Relaxed surfaces of TaNbO4 (I41md)

Miller indices refer to the conventional cell with roughly a = 6.8 Å, c = 6.0 Å. A slab's termination, or an adsorbate's site, needn't be the most stable one. Unless it was free, the lattice is the bulk crystal's, which may come from another functional.

A (110) slab (6 Nb, 24 O and 6 Ta atoms), relaxed in r2SCAN with the first 16 atoms held:
36
Lattice="5.717 0 0 -2.6391 5.0714 0 0 0 29.2672" pbc="T T F"
O -0.139 1.756 11.998
O 1.436 4.437 12.043
O -1.423 4.437 12.337
O 2.72 1.756 12.382
Nb -1.277 2.606 13.412
Ta 0.15 4.958 13.412
O 4.48 0.687 14.441
O 0.414 3.322 14.486
O 1.734 0.786 14.781
O 3.161 3.223 14.826
Nb 0.043 0.071 15.855
Ta 1.47 2.422 15.855
O -0.103 1.901 16.93
O 1.4 4.291 16.885
O 2.755 1.901 17.225
O -1.459 4.291 17.269
O 3.315 1.354 7.5
O -0.73 4.008 7.452
Ta -1.28 2.522 8.449
Nb 0.433 4.92 8.87
O 4.864 0.74 9.323
O 0.454 2.931 9.376
O 3.326 3.228 9.792
O 1.829 0.594 9.996
Ta 2.995 4.939 10.938
Nb 1.661 2.641 10.99
Nb 2.981 0.105 18.278
Ta 4.315 2.403 18.329
O 0.51 3.13 19.271
O 4.646 0.692 19.475
O 1.774 0.396 19.891
O 3.544 3.275 19.945
Nb 1.753 2.384 20.397
Ta -2.599 5.057 20.818
O 0.59 1.472 21.815
O 1.996 3.89 21.767

A (100) slab (6 Nb, 24 O and 6 Ta atoms), relaxed in r2SCAN with the first 12 atoms held:
36
Lattice="5.9324 0 0 0 6.9117 0 0 0 24.8507" pbc="T T F"
O 5.844 0 10.906
O 3.02 0 10.969
Nb 1.401 0 12.425
Ta 4.582 0 12.425
O 4.361 1.936 12.425
O 1.537 2 12.425
Ta 3.099 3.456 12.425
Nb 5.85 3.456 12.425
O 1.537 4.912 12.425
O 4.361 4.975 12.425
O 3.02 0 13.882
O 5.844 0 13.945
O 0.07 3.456 7.651
O 2.978 3.456 7.677
O 4.465 1.342 8.729
O 1.411 1.453 8.746
O 1.411 5.459 8.746
O 4.465 5.569 8.729
Nb 4.534 3.456 8.762
Ta 1.558 3.456 8.914
Ta 0.065 0 9.047
Nb 2.885 0 9.121
O 0.01 3.456 10.321
O 2.98 3.456 10.345
O 0.01 3.456 14.53
O 2.98 3.456 14.505
Nb 2.885 0 15.73
Ta 0.065 0 15.804
Ta 1.558 3.456 15.936
O 4.465 1.342 16.121
O 1.411 1.453 16.105
Nb 4.534 3.456 16.089
O 1.411 5.459 16.105
O 4.465 5.569 16.121
O 0.07 3.456 17.2
O 2.978 3.456 17.174

A (112) slab (10 Nb, 40 O and 10 Ta atoms), relaxed in r2SCAN with the first 20 atoms held:
60
Lattice="5.717 0 0 0 9.7747 0 0 0 26.6088" pbc="T T F"
O 2.081 1.074 11.407
O 4.939 1.369 11.407
O 2.117 5.917 11.552
O 4.975 6.301 11.552
O 3.103 3.518 12.521
O 0.244 8.7 12.521
O 0.356 3.858 12.62
O 3.215 8.361 12.62
Nb 1.935 0 13.237
Nb 4.793 2.444 13.237
Ta 2.047 4.887 13.421
Ta 4.905 7.331 13.421
O 3.62 5.962 13.942
O 0.761 6.257 13.942
O 3.656 1.03 14.087
O 0.797 1.414 14.087
O 1.783 3.813 15.057
O 4.641 8.405 15.057
O 4.754 3.473 15.156
O 1.895 8.745 15.156
O 5.69 3.485 7.28
O 2.831 8.733 7.28
O 2.888 3.703 7.807
O 0.029 8.516 7.807
Nb 1.377 2.79 8.42
Ta 4.654 4.701 8.369
Ta 1.796 7.517 8.369
Nb 4.236 9.429 8.42
O 0.524 5.992 8.664
O 3.382 6.227 8.664
O 0.516 1.102 9.084
O 3.374 1.342 9.084
O 4.386 3.858 10.094
O 1.528 8.361 10.094
O 1.691 3.433 10.255
O 4.55 8.785 10.255
Nb 0.402 4.945 10.597
Nb 3.261 7.273 10.597
Ta 0.516 0.043 10.865
Ta 3.375 2.4 10.865
Nb 3.518 4.775 15.782
Nb 0.66 7.443 15.782
Ta 0.703 2.48 15.97
Ta 3.562 9.738 15.97
O 5.137 1.087 16.443
O 2.279 1.356 16.443
O 5.078 6.009 16.558
O 2.219 6.209 16.558
O 0.472 3.59 17.716
O 3.331 8.628 17.716
O 3.432 3.875 17.839
O 0.573 8.343 17.839
Nb 4.952 0.141 18.242
Nb 2.093 2.302 18.242
Ta 4.967 5.119 18.211
Ta 2.109 7.1 18.211
O 0.933 1.159 19.061
O 3.792 1.285 19.061
O 0.805 5.941 19.076
O 3.664 6.277 19.076

A (211) slab (8 Nb, 32 O and 8 Ta atoms), relaxed in r2SCAN with the first 18 atoms held:
48
Lattice="5.717 0 0 -1.1001 9.0418 0 0 0 25.8732" pbc="T T F"
O 4.48 7.739 11.247
O 2.5 3.05 11.355
Ta 2.57 0.921 11.499
O 1.734 8.006 11.479
O -0.358 3.258 11.678
Nb 1.362 4.53 12.084
O 3.053 5.713 12.602
O 0.997 1.063 12.684
Nb 0.043 7.985 12.77
O 3.855 1.223 12.932
O 0.083 5.813 12.941
Ta 5.429 2.242 13.555
O 1.402 3.472 13.988
O 4.039 7.826 14.096
O 4.373 3.739 14.22
Ta 4.109 5.696 14.24
O 1.181 8.033 14.419
Nb 4.001 0.264 14.826
O 0.712 4.119 7.505
O 0.084 0.956 7.691
Ta 1.096 2.401 8.404
O -0.339 7.226 8.577
O 2.942 2.844 8.676
Ta 0.007 5.304 8.819
O 2.876 7.704 9.12
Nb 4.373 8.777 9.193
O 1.373 0.952 9.878
O 4.044 5.248 9.861
Nb 4.368 3.114 10.004
O 1.342 5.53 10.084
O 4.27 1.029 10.291
Ta 2.89 6.558 10.807
O 2.515 5.707 15.39
O -0.077 1.396 15.485
O -0.297 5.897 15.603
Nb 2.801 3.603 15.664
O 2.752 1.467 15.947
Ta 1.257 6.939 16.363
O 3.082 8.109 16.692
Ta 1.063 1.583 16.949
O 4.006 3.923 16.979
O 0.403 8.601 17.041
O 1.091 3.5 17.069
Nb -0.112 5.253 17.642
Nb 4.459 7.979 17.937
O 1.616 6.091 18.088
O 0.126 0.91 18.461
O 4.554 6.368 18.887
